Relaxed structures from a DFT study of interstitial H in amorphous In-Ga-Zn oxide (In:Ga:Zn = 1:2:1)

They can include metastable forms and reference structures, such as a clean host or a free molecule. Learned potentials proposed many of the starting structures, and made any amorphous part.

A periodic cell (Ga36HIn18O99Zn18, charge -1), relaxed in r2SCAN:
172
Lattice="12.8828 0 0 0 12.8828 0 0 0 12.8828" pbc="T T T"
O 11.402 0.069 0.005
O 3.652 5.676 0.228
O 3.354 2.701 0.509
Ga 1.188 9.204 0.615
O 12.786 5.18 0.758
Zn 4.734 1.323 0.869
O 9.44 6.829 0.933
Ga 4.725 7.094 0.888
In 1.754 6.331 0.984
O 6.516 6.797 1.16
O 10.354 10.209 1.216
In 8.282 10.634 1.235
O 8.88 1.867 1.317
Ga 9.307 3.681 1.328
In 10.96 8.202 1.296
Ga 2.327 11.987 1.405
Zn 12.282 1.015 1.504
O 2.447 10.176 1.511
Ga 6.234 3.967 1.612
O 6.86 12.287 1.568
Ga 5.28 11.292 1.653
O 0.281 8.059 1.772
O 6.127 2.125 1.93
O 4.011 12.621 1.882
O 3.285 7.478 2.006
O 7.878 4.494 2.183
O 1.036 0.051 2.261
Zn 3.232 3.738 2.309
Zn 8.048 6.518 2.318
Ga 7.614 1.095 2.495
O 10.678 3.89 2.523
Ga 12.569 4.404 2.467
O 5.311 9.681 2.452
O 1.737 4.929 2.631
O 4.932 4.673 2.747
O 0.011 2.593 2.824
Zn 3.451 9.14 2.904
O 8.138 9.402 2.938
O 11.197 0.482 3.147
Ga 1.385 1.54 3.443
O 11.081 8.117 3.411
O 3.057 2.207 3.471
Ga 0.008 8.527 3.572
O 8.283 12.688 3.722
Ga 6.493 9.079 3.829
O 0.687 10.169 3.95
Zn 12.727 11.893 3.911
In 10.719 2.359 4.016
O 8.472 2.454 4.035
O 12.355 5.433 4.017
O 8.817 6.347 4.031
H 6.127 0.84 4.113
Zn 4.571 1.259 4.164
Ga 5.164 5.713 4.254
O 5.469 7.554 4.276
O 10.95 10.862 4.262
Ga 10.005 12.375 4.255
Zn 8.273 4.353 4.376
Zn 10.735 6.315 4.479
In 9.607 9.292 4.549
In 1.536 5.661 4.595
O 1.045 7.656 4.837
O 3.362 9.547 4.814
O 0.698 0.624 4.864
O 5.897 10.572 4.906
O 3.566 5.91 5.249
O 3.548 12.685 5.16
O 6.587 5.06 5.267
O 7.668 8.766 5.439
In 7.771 1.015 5.512
Ga 4.23 11.021 5.54
O 10.01 0.753 5.65
O 1.505 3.896 5.755
O 11.349 3.011 5.893
In 1.395 9.504 5.885
O 4.826 2.129 6.003
O 10.225 7.739 5.967
In 4.117 7.836 6.01
Ga 1.914 0.16 6.145
In 8.116 6.744 6.053
O 8.969 11.093 6.089
O 9.241 4.923 6.154
Ga 7.188 10.692 6.19
Zn 6.217 3.578 6.558
O 1.201 11.461 6.605
O 6.533 12.574 6.678
Ga 0.053 3.487 6.783
In 3.214 3.335 6.853
Ga 4.695 0.552 7.076
Ga 11.206 1.193 7.053
O 7.628 2.418 7.051
O 12.576 9.258 7.136
O 2.915 8.982 7.329
O 2.786 1.195 7.438
O 0.111 1.706 7.416
Ga 10.131 3.988 7.429
O 5.505 7.277 7.437
O 4.264 11.451 7.372
Ga 10.996 8.407 7.467
O 4.833 4.233 7.664
O 11.254 12.295 7.721
O 11.93 4.714 7.774
Ga 9.652 11.385 7.781
O 6.877 10.053 7.884
O 10.157 2.245 8.168
O 8.114 7.251 8.158
In 12.815 11.029 8.245
Ga 6.636 8.346 8.413
O 1.932 3.783 8.508
O 10.164 9.752 8.509
Zn 5.252 5.726 8.665
Ga 3.222 10.259 8.705
O 5.431 0.872 8.859
In 8.268 1.637 8.852
In 6.115 11.704 8.901
O 8.53 12.407 8.915
O 11.081 7.289 8.953
O 9.469 4.637 9.129
In 1.277 1.699 9.153
O 1.783 11.303 9.204
Ga 12.013 5.744 9.287
Ga 8.405 6.06 9.534
O 0.888 6.382 9.67
Ga 2.281 5.083 9.751
O 3.808 6.111 9.94
O 6.722 5.406 9.958
O 2.829 8.805 10.034
O 4.424 10.957 9.966
O 5.907 8.437 10.092
O 0.007 9.449 10.137
O 12.859 0.025 10.204
Ga 4.557 1.597 10.309
O 12.713 2.727 10.28
O 2.768 1.297 10.525
Ga 1.197 8.067 10.454
In 10.846 8.777 10.453
O 7.711 2.609 10.574
O 4.692 3.407 10.582
Ga 4.211 7.762 10.636
Zn 9.759 3.501 10.72
O 6.96 11.11 10.707
Zn 8.853 11.456 10.695
Ga 6.482 3.884 10.955
O 11.488 5.156 10.953
O 10.215 1.683 11.087
O 8.944 6.929 11.078
O 10.525 10.686 11.137
In 0.954 11.329 11.086
Ga 11.989 1.251 11.268
O 2.109 4.317 11.426
Zn 3.958 11.926 11.53
Ga 6.071 9.645 11.645
O 5.179 0.722 11.863
In 0.094 3.991 11.929
Ga 3.886 4.1 12.196
Ga 10.293 6.092 12.168
O 11.359 7.692 12.178
Zn 2.06 1.566 12.332
O 1.558 7.855 12.291
O 4.781 8.247 12.305
Zn 6.708 12.47 12.266
O 9.607 4.349 12.535
O 8.616 12.156 12.546
O 2.283 12.372 12.451
Zn 9.521 0.94 12.691
O 5.867 4.129 12.701
Zn 7.787 7.41 12.654
O 7.598 9.304 12.65
O 5.212 10.976 12.707
O 0.213 2.01 12.779
O 0.095 10.535 12.826
Ga 11.188 11.149 12.786

A periodic cell (Ga36HIn18O99Zn18, charge -1), relaxed in HSE06:
172
Lattice="12.8828 0 0 0 12.8828 0 0 0 12.8828" pbc="T T T"
O 11.405 0.062 0.028
O 3.654 5.657 0.234
O 3.351 2.693 0.501
Ga 1.178 9.201 0.606
O 12.832 5.17 0.764
Zn 4.729 1.32 0.863
O 9.452 6.827 0.939
Ga 4.731 7.074 0.877
In 1.77 6.328 0.985
O 6.516 6.79 1.18
O 10.349 10.205 1.202
In 8.285 10.621 1.227
O 8.883 1.858 1.323
Ga 9.322 3.668 1.332
In 10.951 8.209 1.286
Ga 2.322 11.977 1.392
Zn 12.293 1.024 1.514
O 2.428 10.17 1.511
Ga 6.238 3.958 1.602
Ga 5.287 11.291 1.648
O 6.869 12.271 1.569
O 0.26 8.073 1.762
O 6.134 2.116 1.916
O 4.009 12.606 1.854
O 3.292 7.481 1.981
O 7.884 4.474 2.162
O 1.044 0.044 2.257
Zn 3.24 3.743 2.311
Zn 8.072 6.475 2.318
Ga 7.61 1.084 2.48
O 10.706 3.867 2.508
Ga 12.594 4.397 2.464
O 5.318 9.703 2.475
O 1.756 4.945 2.643
O 4.947 4.669 2.742
O 0.049 2.594 2.809
Zn 3.467 9.137 2.89
O 8.142 9.437 2.952
O 11.203 0.518 3.176
Ga 1.398 1.53 3.433
O 11.073 8.143 3.4
O 3.065 2.202 3.459
Ga 0.003 8.538 3.558
O 8.286 12.717 3.727
Ga 6.506 9.084 3.842
Zn 12.731 11.898 3.927
In 10.707 2.381 4.021
O 12.368 5.428 4.008
O 8.843 6.311 4.04
O 0.675 10.167 3.962
H 6.155 0.9 4.122
O 8.5 2.476 4.056
Zn 4.572 1.278 4.193
Ga 5.166 5.724 4.243
O 5.48 7.562 4.276
O 10.935 10.888 4.258
Ga 10.006 12.406 4.258
Zn 8.266 4.356 4.418
Zn 10.765 6.354 4.437
In 1.54 5.672 4.594
In 9.608 9.319 4.553
O 1.022 7.656 4.825
O 3.365 9.542 4.81
O 0.731 0.622 4.863
O 5.903 10.549 4.937
O 3.561 5.953 5.214
O 3.571 12.674 5.159
O 6.571 5.061 5.258
O 7.693 8.75 5.435
In 7.769 1.035 5.506
Ga 4.235 11.007 5.543
O 9.989 0.748 5.677
O 1.504 3.94 5.793
O 11.337 3.017 5.887
In 1.401 9.487 5.871
O 4.798 2.122 6.029
In 4.126 7.841 5.999
O 10.247 7.759 5.962
Ga 1.943 0.143 6.133
In 8.171 6.761 6.056
O 8.975 11.075 6.101
O 9.188 4.916 6.221
Ga 7.191 10.722 6.208
Zn 6.189 3.59 6.555
O 1.224 11.448 6.58
O 6.539 12.578 6.672
Ga 0.029 3.505 6.771
In 3.187 3.308 6.882
Ga 4.698 0.541 7.083
Ga 11.193 1.214 7.059
O 7.577 2.398 7.057
O 12.592 9.264 7.134
O 2.918 8.991 7.309
O 2.769 1.185 7.439
O 0.087 1.742 7.429
O 4.266 11.452 7.37
Ga 10.121 4.008 7.472
O 5.468 7.306 7.458
Ga 11.012 8.419 7.467
O 4.789 4.261 7.626
O 11.272 12.307 7.717
O 11.918 4.723 7.783
Ga 9.67 11.397 7.777
O 6.873 10.056 7.886
O 10.126 2.254 8.164
O 8.097 7.241 8.16
In 12.83 11.042 8.198
Ga 6.634 8.348 8.406
O 1.936 3.773 8.534
O 10.192 9.769 8.503
Zn 5.229 5.729 8.65
Ga 3.2 10.247 8.7
In 8.249 1.623 8.831
O 5.411 0.84 8.867
In 6.08 11.678 8.907
O 8.548 12.413 8.909
O 11.095 7.31 8.956
In 1.248 1.725 9.161
O 9.485 4.652 9.169
O 1.758 11.285 9.196
Ga 12.012 5.757 9.295
Ga 8.38 6.049 9.538
O 0.895 6.384 9.661
Ga 2.279 5.083 9.761
O 6.705 5.37 9.924
O 3.807 6.103 9.954
O 2.839 8.782 10.018
O 4.397 10.948 9.959
O 5.915 8.439 10.089
O 0.033 9.442 10.145
O 12.863 0.049 10.22
Ga 4.534 1.573 10.309
O 12.698 2.744 10.293
In 10.898 8.808 10.441
O 2.745 1.299 10.512
O 7.704 2.606 10.543
Ga 1.212 8.058 10.457
O 4.685 3.378 10.586
Ga 4.225 7.758 10.624
Zn 9.719 3.479 10.743
O 6.951 11.102 10.696
Zn 8.851 11.465 10.687
Ga 6.466 3.867 10.94
O 11.522 5.196 10.972
O 10.215 1.674 11.111
O 8.894 6.875 11.099
O 10.524 10.69 11.139
In 0.932 11.341 11.071
Ga 11.986 1.267 11.28
O 2.105 4.318 11.43
Zn 3.959 11.9 11.543
Ga 6.085 9.629 11.645
O 5.166 0.7 11.856
In 0.095 4 11.932
Ga 3.88 4.087 12.194
Ga 10.28 6.095 12.153
O 11.315 7.714 12.168
Zn 2.051 1.56 12.323
O 1.555 7.849 12.295
O 4.802 8.22 12.292
Zn 6.698 12.445 12.258
O 2.274 12.351 12.438
O 9.64 4.34 12.547
O 8.606 12.143 12.542
Zn 9.533 0.912 12.711
O 5.867 4.117 12.69
Zn 7.783 7.4 12.673
O 7.598 9.297 12.658
O 5.221 10.952 12.708
O 0.206 2.016 12.771
O 0.094 10.53 12.803
Ga 11.191 11.148 12.784

A periodic cell (Ga36In18O99Zn18), relaxed in r2SCAN:
171
Lattice="12.8828 0 0 0 12.8828 0 0 0 12.8828" pbc="T T T"
O 11.255 0.175 0.042
O 3.651 5.66 0.249
O 3.28 2.683 0.567
Ga 1.148 9.289 0.598
Zn 4.742 1.364 0.831
O 12.728 5.284 0.804
O 9.435 6.794 0.943
Ga 4.715 7.109 0.877
In 1.736 6.404 0.979
O 6.495 6.795 1.155
O 10.329 10.251 1.204
In 8.258 10.649 1.207
O 8.719 1.935 1.293
Ga 9.308 3.73 1.312
In 10.908 8.232 1.286
Ga 2.328 12.037 1.405
Zn 12.209 1.063 1.532
O 2.435 10.224 1.501
Ga 5.298 11.326 1.635
O 6.887 12.313 1.629
O 0.244 8.137 1.743
Ga 6.188 3.856 1.777
O 4.03 12.665 1.853
O 3.281 7.498 1.997
O 1.026 0.14 2.205
O 7.843 4.483 2.174
O 5.944 1.997 2.348
Zn 3.178 3.811 2.326
Zn 8.012 6.528 2.321
O 5.312 9.712 2.437
Ga 12.514 4.469 2.501
Ga 7.632 1.08 2.559
O 10.622 3.942 2.572
O 1.694 5.002 2.623
O 12.831 2.641 2.805
O 4.905 4.67 2.831
Zn 3.45 9.171 2.867
O 8.131 9.419 2.924
O 11.084 0.513 3.168
Ga 1.338 1.602 3.412
O 11.064 8.148 3.4
Ga 12.857 8.618 3.541
O 2.975 2.346 3.566
Ga 6.491 9.103 3.823
O 0.648 10.262 3.92
Zn 12.639 11.962 3.909
O 8.122 12.782 3.923
Zn 4.559 1.34 3.972
In 10.678 2.39 4.029
O 8.802 6.378 4.025
O 8.461 2.492 4.104
O 12.34 5.47 4.06
O 10.881 10.915 4.192
Ga 5.17 5.729 4.324
O 5.473 7.57 4.306
Ga 9.892 12.395 4.343
Zn 8.3 4.402 4.359
Zn 10.722 6.348 4.508
In 9.598 9.305 4.535
In 1.534 5.768 4.569
O 0.678 0.669 4.841
O 1.048 7.749 4.777
O 3.405 9.553 4.779
O 3.561 12.648 4.771
O 5.971 10.624 4.879
O 6.612 5.074 5.311
O 3.559 5.925 5.312
O 7.671 8.764 5.444
Ga 4.273 11.077 5.405
O 5.595 1.764 5.609
O 10.002 0.767 5.723
In 7.799 1.142 5.727
O 1.444 4.05 5.777
In 1.451 9.585 5.81
Ga 2.084 0.2 5.934
O 11.357 2.994 5.894
O 10.234 7.781 5.976
O 9.309 4.958 6.122
In 8.146 6.757 6.074
In 4.147 7.875 6.05
O 9.032 11.052 6.107
Ga 7.234 10.66 6.214
O 1.353 11.549 6.544
Zn 6.355 3.539 6.553
Ga 0.002 3.58 6.77
O 6.701 12.502 6.812
In 3.092 3.508 6.875
Ga 4.878 0.601 6.991
Ga 11.298 1.233 7.029
O 3.082 1.392 6.981
O 12.616 9.346 7.064
O 4.242 11.596 7.201
O 7.815 2.543 7.298
O 2.936 9.068 7.308
O 0.21 1.81 7.428
Ga 10.071 3.972 7.437
Ga 11.036 8.497 7.437
O 5.438 7.186 7.518
O 4.861 4.041 7.598
O 11.35 12.342 7.685
O 11.892 4.769 7.791
Ga 9.726 11.455 7.778
O 6.777 9.986 7.864
In 0.045 11.106 8.142
O 10.336 2.271 8.223
O 8.063 7.134 8.199
Ga 6.615 8.281 8.424
O 10.208 9.814 8.507
O 1.889 3.846 8.593
Ga 3.258 10.371 8.63
Zn 5.239 5.551 8.682
O 5.355 0.892 8.815
O 11.129 7.391 8.929
In 6.209 11.762 8.863
O 8.631 12.442 8.942
In 8.529 1.711 9.129
O 9.412 4.527 9.152
Ga 12.091 5.879 9.235
O 1.816 11.407 9.188
In 1.077 1.877 9.291
Ga 8.322 5.926 9.584
O 0.949 6.487 9.639
Ga 2.273 5.149 9.833
O 3.832 6.114 9.937
O 4.467 11.042 9.867
O 6.685 5.172 9.996
O 2.901 8.874 10.009
O 5.965 8.393 10.131
O 0.077 9.534 10.118
O 12.845 0.156 10.269
Ga 4.489 1.609 10.257
O 12.42 2.845 10.383
Ga 1.272 8.162 10.436
In 10.932 8.891 10.423
O 2.669 1.392 10.481
O 4.616 3.415 10.642
Zn 10.382 3.585 10.574
Ga 4.245 7.781 10.609
O 6.982 11.095 10.668
Zn 8.873 11.464 10.689
O 7.392 2.187 10.766
O 11.553 5.298 10.909
O 10.078 1.675 10.974
Ga 6.45 3.69 11.072
O 8.843 6.773 11.123
O 10.579 10.787 11.132
In 0.938 11.403 11.057
Ga 11.863 1.237 11.377
O 2.038 4.351 11.48
Zn 3.964 11.879 11.496
Ga 6.117 9.637 11.639
O 5.071 0.721 11.846
In 0.049 4.05 12.044
Zn 6.671 12.526 12.143
Ga 10.283 6.111 12.165
O 11.268 7.768 12.15
Zn 2.029 1.538 12.346
Ga 3.833 4.061 12.255
O 1.543 7.93 12.284
O 4.771 8.267 12.301
O 2.306 12.38 12.427
O 9.871 4.27 12.54
O 8.549 12.195 12.519
Zn 9.264 1.074 12.584
O 7.638 9.288 12.634
Zn 7.759 7.381 12.651
O 5.266 10.998 12.685
O 0.18 2.03 12.78
O 0.077 10.648 12.823
Ga 11.162 11.232 12.811
O 5.816 3.84 12.857

A periodic cell (Ga36HIn18O99Zn18, charge +1), relaxed in r2SCAN:
172
Lattice="12.8828 0 0 0 12.8828 0 0 0 12.8828" pbc="T T T"
Ga 11.207 11.098 0.006
H 9.205 12.865 0.047
O 11.244 0.027 0.077
O 3.651 5.58 0.34
O 3.308 2.618 0.586
Ga 1.217 9.189 0.647
O 12.696 5.196 0.835
Zn 4.821 1.344 0.938
O 9.382 6.772 0.886
Ga 4.584 7.169 0.85
In 1.697 6.292 0.991
O 6.377 6.628 1.144
In 11.01 8.042 1.245
O 10.286 10.051 1.183
O 8.722 2.083 1.284
In 8.225 10.196 1.266
O 7.007 11.841 1.378
Ga 2.364 11.989 1.445
Zn 12.182 0.966 1.543
Ga 9.327 3.865 1.475
Ga 6.186 4.754 1.506
O 2.423 10.177 1.577
Ga 5.288 11.128 1.567
O 0.276 8.04 1.771
O 4.094 12.518 1.844
O 3.183 7.504 1.982
O 1.05 0.108 2.215
O 7.841 4.647 2.257
Zn 3.256 3.746 2.377
Zn 8.127 6.838 2.38
O 5.304 9.533 2.435
O 5.916 1.684 2.501
Ga 12.54 4.426 2.57
Ga 7.721 1.428 2.709
O 10.622 3.995 2.75
O 1.712 4.918 2.655
O 12.799 2.585 2.852
O 4.931 4.709 2.863
O 8.047 8.921 2.887
Zn 3.41 9.124 2.943
O 11.107 0.423 3.197
Ga 1.349 1.563 3.433
O 11.077 8.011 3.377
O 2.997 2.282 3.597
Ga 12.849 8.518 3.578
Ga 6.42 9.015 3.907
Zn 12.582 11.927 3.88
O 8.091 12.843 3.852
Zn 4.631 1.245 3.955
O 0.533 10.209 3.977
O 10.71 10.808 4.044
In 10.761 2.323 4.067
O 8.486 2.532 4.127
O 12.389 5.461 4.11
O 8.8 6.454 4.089
Zn 8.26 4.459 4.301
Ga 9.815 12.326 4.344
Ga 5.162 5.679 4.419
O 5.413 7.52 4.391
In 9.602 9.133 4.5
In 1.556 5.71 4.607
Zn 10.711 6.176 4.646
O 1.117 7.721 4.798
O 3.382 9.556 4.821
O 3.558 12.642 4.817
O 0.666 0.625 4.856
O 5.968 10.609 4.871
O 6.636 5.068 5.384
O 3.554 5.858 5.4
Ga 4.271 11.072 5.427
O 7.671 8.793 5.477
O 10.03 0.771 5.679
In 7.778 1.09 5.725
O 5.585 1.752 5.69
O 1.465 3.971 5.796
In 1.409 9.584 5.843
O 11.416 2.979 5.935
Ga 2.071 0.182 5.964
O 9.427 4.987 5.995
O 10.245 7.758 6.02
In 8.129 6.744 6.092
In 4.056 7.853 6.088
O 9.017 11.132 6.096
Ga 7.237 10.66 6.222
Zn 6.353 3.487 6.567
O 1.355 11.534 6.606
O 6.688 12.486 6.836
In 3.117 3.443 6.888
Ga 0.077 3.529 6.878
Ga 11.341 1.178 7.004
Ga 4.88 0.567 7.051
O 3.069 1.329 7.079
O 12.6 9.345 7.118
O 7.906 2.559 7.234
O 4.255 11.556 7.232
Ga 10.097 3.921 7.282
O 2.892 9.053 7.351
O 0.243 1.724 7.452
O 5.453 7.225 7.479
Ga 11.015 8.51 7.473
O 4.873 3.999 7.623
O 11.341 12.31 7.683
O 11.915 4.722 7.838
Ga 9.707 11.45 7.78
O 6.884 10.012 7.913
O 10.397 2.256 8.201
O 8.081 7.142 8.175
In 0.046 11.099 8.208
Ga 6.637 8.296 8.402
O 10.183 9.825 8.542
O 1.871 3.777 8.593
Zn 5.181 5.601 8.573
Ga 3.272 10.388 8.639
O 5.419 0.887 8.876
In 6.28 11.759 8.939
O 8.621 12.493 8.934
O 9.381 4.46 8.983
O 11.088 7.377 8.954
In 8.537 1.766 9.081
Ga 12.1 5.901 9.235
O 1.832 11.411 9.246
In 1.161 1.692 9.291
Ga 8.337 5.854 9.484
O 0.943 6.471 9.648
Ga 2.236 5.088 9.833
O 6.633 5.247 9.869
O 3.789 6.08 9.884
O 4.517 11.026 9.874
Zn 10.766 3.417 9.983
O 2.87 8.887 10.039
O 5.914 8.412 10.071
O 0.039 9.512 10.154
O 12.78 0.039 10.306
Ga 4.523 1.554 10.333
O 12.58 2.714 10.383
Ga 4.209 7.746 10.542
Ga 1.253 8.141 10.462
In 10.888 8.866 10.456
O 2.707 1.304 10.555
O 4.571 3.381 10.653
Zn 8.937 11.663 10.703
O 7.475 2.432 10.75
O 11.526 5.142 10.841
O 7.056 11.131 10.796
O 10.137 1.783 10.884
Ga 6.358 3.844 10.99
O 8.807 6.601 11.083
In 0.937 11.337 11.116
O 10.436 10.69 11.272
Ga 11.797 1.126 11.439
O 2.005 4.36 11.521
Zn 3.939 11.888 11.487
Ga 6.076 9.615 11.567
O 5.119 0.693 11.919
In 0.006 3.953 12.066
Ga 10.253 5.952 12.092
O 11.273 7.598 12.089
O 8.554 0.029 12.212
Zn 8.765 2.102 12.212
O 4.77 8.161 12.233
Ga 3.777 4.008 12.273
O 1.555 7.847 12.299
Zn 6.655 12.412 12.326
Zn 2.01 1.472 12.419
O 2.282 12.326 12.467
O 9.833 4.197 12.648
Zn 7.713 7.204 12.566
O 7.549 9.089 12.566
O 5.099 10.829 12.627
O 0.13 1.946 12.814
O 5.845 3.95 12.795
O 0.086 10.498 12.859

A periodic cell (Ga36HIn18O99Zn18, charge +1), relaxed in HSE06:
172
Lattice="12.8828 0 0 0 12.8828 0 0 0 12.8828" pbc="T T T"
Ga 11.198 11.103 0.004
H 9.184 12.85 0.043
O 11.235 0.028 0.091
O 3.632 5.557 0.351
O 3.307 2.607 0.58
Ga 1.196 9.192 0.637
Ga 4.578 7.139 0.831
Zn 4.809 1.331 0.938
O 12.73 5.186 0.85
O 9.38 6.789 0.888
In 1.699 6.298 1.009
O 6.37 6.62 1.147
In 10.998 8.056 1.237
O 10.274 10.054 1.173
O 8.717 2.094 1.29
In 8.221 10.172 1.267
O 7.01 11.806 1.357
Ga 2.358 11.978 1.42
Ga 9.343 3.862 1.482
Ga 6.197 4.752 1.505
Ga 5.29 11.117 1.549
Zn 12.184 0.968 1.553
O 2.397 10.172 1.576
O 0.256 8.051 1.762
O 4.088 12.497 1.803
O 3.191 7.502 1.964
O 1.062 0.112 2.195
O 7.853 4.649 2.251
Zn 3.265 3.76 2.385
Zn 8.14 6.828 2.387
O 5.925 1.67 2.493
O 5.309 9.553 2.455
Ga 12.556 4.419 2.582
Ga 7.725 1.45 2.726
O 1.723 4.933 2.674
O 10.638 3.973 2.755
O 12.816 2.583 2.857
O 4.951 4.713 2.868
O 8.048 8.916 2.889
Zn 3.419 9.125 2.924
O 11.115 0.433 3.227
Ga 1.363 1.555 3.416
O 11.07 8.019 3.363
O 3.005 2.278 3.581
Ga 12.838 8.523 3.567
Ga 6.433 9.021 3.914
Zn 12.584 11.933 3.894
O 8.097 12.865 3.864
Zn 4.644 1.258 3.961
O 0.513 10.205 3.986
In 10.76 2.327 4.082
O 8.495 2.539 4.139
O 12.399 5.454 4.116
O 8.813 6.447 4.098
O 10.682 10.813 4.051
Zn 8.258 4.465 4.311
Ga 5.171 5.693 4.421
O 5.447 7.528 4.409
Ga 9.812 12.337 4.361
In 9.61 9.129 4.492
In 1.558 5.721 4.614
Zn 10.725 6.18 4.653
O 0.702 0.62 4.844
O 1.095 7.721 4.787
O 3.39 9.546 4.812
O 3.585 12.619 4.785
O 5.985 10.593 4.894
O 6.64 5.074 5.386
O 3.552 5.91 5.363
Ga 4.284 11.058 5.417
O 7.707 8.798 5.479
O 10.03 0.782 5.694
In 7.782 1.082 5.741
O 5.607 1.728 5.687
O 1.479 4.016 5.841
In 1.417 9.568 5.825
Ga 2.112 0.158 5.926
O 11.421 2.983 5.94
O 9.435 4.994 6.011
O 10.264 7.774 6.021
In 8.16 6.753 6.091
In 4.064 7.86 6.08
O 9.02 11.16 6.116
Ga 7.255 10.66 6.236
Zn 6.34 3.479 6.558
O 1.38 11.521 6.569
In 3.091 3.404 6.931
Ga 0.074 3.541 6.876
O 6.693 12.479 6.854
Ga 4.895 0.554 7.047
Ga 11.333 1.205 7.022
O 3.09 1.314 7.036
O 12.614 9.355 7.111
O 4.251 11.555 7.212
O 7.868 2.527 7.255
Ga 10.124 3.956 7.304
O 2.892 9.057 7.33
O 0.233 1.751 7.475
O 5.421 7.245 7.497
Ga 11.032 8.524 7.474
O 4.845 4.023 7.574
O 11.356 12.331 7.689
O 11.924 4.738 7.842
Ga 9.723 11.468 7.789
O 6.885 10.008 7.916
In 0.063 11.12 8.145
O 10.381 2.281 8.205
O 8.059 7.13 8.166
Ga 6.629 8.294 8.395
O 10.208 9.842 8.537
O 1.871 3.765 8.623
Zn 5.162 5.598 8.562
Ga 3.253 10.384 8.623
O 5.397 0.866 8.879
In 6.256 11.742 8.934
O 8.641 12.505 8.94
O 9.396 4.491 8.987
O 11.107 7.399 8.956
In 8.535 1.762 9.08
Ga 12.096 5.912 9.246
O 1.801 11.389 9.231
In 1.117 1.722 9.325
Ga 8.314 5.851 9.482
O 0.942 6.467 9.66
Ga 2.23 5.088 9.847
O 6.62 5.221 9.845
O 4.491 11.028 9.849
O 3.783 6.07 9.889
Zn 10.738 3.436 10.019
O 2.873 8.866 10.023
O 5.914 8.413 10.065
O 0.054 9.5 10.174
O 12.781 0.071 10.334
Ga 4.502 1.536 10.334
O 12.556 2.741 10.407
O 2.686 1.307 10.542
Ga 4.214 7.739 10.527
Ga 1.263 8.134 10.472
In 10.92 8.887 10.451
O 7.488 2.448 10.741
O 4.569 3.357 10.665
Zn 8.927 11.66 10.7
O 7.043 11.121 10.778
O 10.134 1.788 10.899
O 11.53 5.162 10.851
Ga 6.348 3.836 10.985
O 8.773 6.558 11.095
In 0.906 11.342 11.095
O 10.428 10.688 11.275
Ga 11.786 1.141 11.465
O 1.999 4.346 11.522
Zn 3.938 11.863 11.487
Ga 6.085 9.597 11.562
O 5.111 0.672 11.909
In 0.003 3.966 12.078
Ga 10.24 5.963 12.09
O 11.238 7.616 12.086
O 8.541 0.026 12.209
Zn 8.752 2.087 12.217
O 4.785 8.124 12.218
Ga 3.769 3.994 12.275
O 1.551 7.844 12.308
Zn 6.647 12.387 12.313
Zn 2 1.462 12.413
O 2.267 12.302 12.442
Zn 7.705 7.2 12.575
O 7.552 9.085 12.562
O 5.096 10.795 12.614
O 9.87 4.212 12.671
O 0.122 1.957 12.815
O 5.845 3.969 12.787
O 0.074 10.502 12.843
